Relaxed surfaces of HfInIrRu (F-43m)

Miller indices refer to the conventional cell with roughly a = 6.4 Å. A slab's termination, or an adsorbate's site, needn't be the most stable one. Unless it was free, the lattice is the bulk crystal's, which may come from another functional.

A (110) slab (7 Hf, 7 In, 7 Ir and 7 Ru atoms), relaxed in r2SCAN:
28
Lattice="4.549 0 0 0 6.4332 0 0 0 28.6469" pbc="T T F"
In 0 3.214 7.161
Hf 0 0.015 7.572
Ir 2.274 1.69 7.649
Ru 2.274 4.744 7.635
Ru 0 1.612 9.744
Hf 2.274 3.224 9.766
Ir 0 4.82 9.752
In 2.274 6.431 9.784
In 0 3.213 12.043
Hf 0 6.431 12.03
Ir 2.274 1.603 12.063
Ru 2.274 4.823 12.067
Ru 0 1.604 14.323
Hf 2.274 3.214 14.323
Ir 0 4.824 14.323
In 2.274 6.431 14.323
Ir 2.274 1.603 16.584
In 0 3.213 16.604
Ru 2.274 4.823 16.58
Hf 0 6.431 16.617
Ru 0 1.612 18.903
Hf 2.274 3.224 18.881
Ir 0 4.82 18.895
In 2.274 6.431 18.863
Ir 2.274 1.69 20.998
Ru 2.274 4.744 21.012
Hf 0 0.015 21.075
In 0 3.214 21.486

A (331) slab (14 Hf, 14 In, 14 Ir and 14 Ru atoms), relaxed in r2SCAN with the first 22 atoms held:
56
Lattice="9.0979 0 0 2.2745 9.9143 0 0 0 25.3312" pbc="T T F"
In 2.274 0.522 10.821
In 6.823 0.522 10.821
Ir 2.274 8.871 11.19
Ir 6.823 8.871 11.19
Hf 4.549 7.305 11.559
Hf 9.098 7.305 11.559
Ru 2.274 5.74 11.928
Ru 6.823 5.74 11.928
In 4.549 4.174 12.297
In 9.098 4.174 12.297
Ir 2.274 2.609 12.666
Ir 6.823 2.609 12.666
Hf 4.549 1.044 13.035
Hf 9.098 1.044 13.035
Ru 4.549 9.392 13.404
Ru 9.098 9.392 13.404
In 2.274 7.827 13.773
In 6.823 7.827 13.773
Ir 4.549 6.262 14.141
Ir 9.098 6.262 14.141
Hf 2.274 4.696 14.51
Hf 6.823 4.696 14.51
In 4.356 3.157 7.717
In 9.279 3.16 7.731
Ru 6.813 4.179 7.724
Ir 2.273 1.597 8.416
Ir 6.819 1.709 8.396
Hf 4.603 0.027 8.698
Hf 9.043 0.008 8.693
In 2.282 6.711 9.046
In 6.814 6.725 9.048
Ru 9.107 8.288 9.129
Ru 4.533 8.313 9.154
Ir 4.529 5.234 9.735
Ir 9.12 5.25 9.739
Hf 2.272 3.701 10.042
Hf 6.829 3.715 10.147
Ru 4.553 2.061 10.459
Ru 9.093 2.058 10.46
Ru 4.572 3.139 14.88
Ru 9.082 3.13 14.886
In 2.274 1.565 15.178
In 6.821 1.495 15.368
Ir 4.544 0.003 15.625
Ir 2.281 9.911 15.625
Hf 4.542 8.331 15.98
Hf 9.09 8.301 15.957
Ru 2.255 6.662 16.267
Ru 6.831 6.696 16.279
Ir 2.266 3.752 16.904
Ir 6.834 3.759 16.9
In 4.555 5.353 17.093
In 9.086 5.356 17.137
Hf 9.18 2.213 17.244
Hf 4.465 2.216 17.259
Ru 2.404 0.542 17.624

A (111) slab (8 Hf, 8 In, 8 Ir and 8 Ru atoms), relaxed in r2SCAN with the first 14 atoms held:
32
Lattice="4.549 0 0 0 7.8791 0 0 0 29.8569" pbc="T T F"
In 2.274 1.313 12.143
In 0 5.253 12.143
Ir 0 0 13.071
Ir 2.274 3.94 13.071
Hf 0 2.626 14
Hf 2.274 6.566 14
Ru 2.274 1.313 14.928
Ru 0 5.253 14.928
In 0 0 15.857
In 2.274 3.94 15.857
Ir 0 2.626 16.786
Ir 2.274 6.566 16.786
Hf 2.274 1.313 17.714
Hf 0 5.253 17.714
Ru 0 0.02 7.874
In 0 2.691 8.348
In 2.274 6.424 8.273
Ir 2.274 1.274 9.383
Ir 0 5.258 9.417
Hf 2.274 3.901 10.226
Hf 0 0.023 10.32
Ru 0 2.643 11.244
Ru 2.274 6.541 11.255
Ru 0 0.015 18.625
Ru 2.274 3.92 18.674
In 2.274 6.58 19.509
In 0 2.603 19.687
Ir 2.274 1.304 20.478
Ir 0 5.24 20.49
Hf 2.274 3.971 21.31
Hf 0 7.84 21.302
Ru 2.274 6.502 22.154

A (100) slab (10 Hf, 10 In, 10 Ir and 10 Ru atoms), relaxed in r2SCAN:
40
Lattice="6.4332 0 0 0 6.4332 0 0 0 31.0831" pbc="T T F"
Ru 1.608 1.608 7.797
Ir 1.608 4.825 7.807
In 3.392 0.018 8.955
In 6.257 3.199 8.955
Hf 0.103 0.017 9.15
Hf 3.113 3.2 9.15
Ir 1.608 1.608 10.723
Ru 4.825 1.608 10.693
Ru 1.608 4.825 10.717
Ir 4.825 4.825 10.687
Hf 0.003 3.219 12.305
In 3.237 3.219 12.333
Hf 3.214 6.431 12.305
In 6.413 6.431 12.333
Ru 1.608 1.608 13.924
Ir 4.825 1.608 13.938
Ir 1.608 4.825 13.927
Ru 4.825 4.825 13.94
Hf 0.002 0 15.542
In 3.214 0 15.542
In 0.002 3.217 15.542
Hf 3.214 3.217 15.542
Ru 4.825 1.608 17.143
Ir 4.825 4.825 17.145
Ir 1.608 1.608 17.156
Ru 1.608 4.825 17.159
Hf 3.214 0.002 18.778
In 6.413 0.003 18.75
Hf 0.003 3.214 18.778
In 3.237 3.214 18.75
Ru 1.608 1.608 20.366
Ir 4.825 1.608 20.396
Ir 1.608 4.825 20.36
Ru 4.825 4.825 20.39
Hf 3.113 3.234 21.933
Hf 0.103 6.416 21.933
In 6.257 3.234 22.128
In 3.392 6.416 22.128
Ir 1.608 1.608 23.276
Ru 1.608 4.825 23.286
